Relaxed crystal structures

CaZnAsF (R-3m), relaxed in r2SCAN+rVV10:
{"group": "R-3m", "cell": {"a": 4.044, "c": 30.431}, "sites": [["Ca", "6c", 0, 0, 0.3835], ["Zn", "6c", 0, 0, 0.1962], ["As", "6c", 0, 0, 0.1109], ["F", "6c", 0, 0, 0.3085]]}

MgZnAsF (Cmcm), relaxed in r2SCAN+rVV10:
{"group": "Cmcm", "cell": {"a": 4.139, "b": 17.166, "c": 4.034}, "sites": [["Mg", "4c", 0, 0.0701, 0.25], ["Zn", "4c", 0, 0.2576, 0.25], ["As", "4c", 0, 0.6631, 0.25], ["F", "4c", 0, 0.9556, 0.25]]}

CaZnAsF (P4/nmm), relaxed in r2SCAN+rVV10:
{"group": "P4/nmm", "origin": 2, "cell": {"a": 3.956, "c": 8.718}, "sites": [["Ca", "2c", 0.25, 0.25, 0.3557], ["Zn", "2a", 0.75, 0.25, 0], ["As", "2c", 0.25, 0.25, 0.8183], ["F", "2b", 0.75, 0.25, 0.5]]}

RaZnAsF (P4/nmm), relaxed in r2SCAN+rVV10:
{"group": "P4/nmm", "origin": 2, "cell": {"a": 4.277, "c": 9.766}, "sites": [["Ra", "2c", 0.25, 0.25, 0.3321], ["Zn", "2a", 0.75, 0.25, 0], ["As", "2c", 0.25, 0.25, 0.8515], ["F", "2b", 0.75, 0.25, 0.5]]}
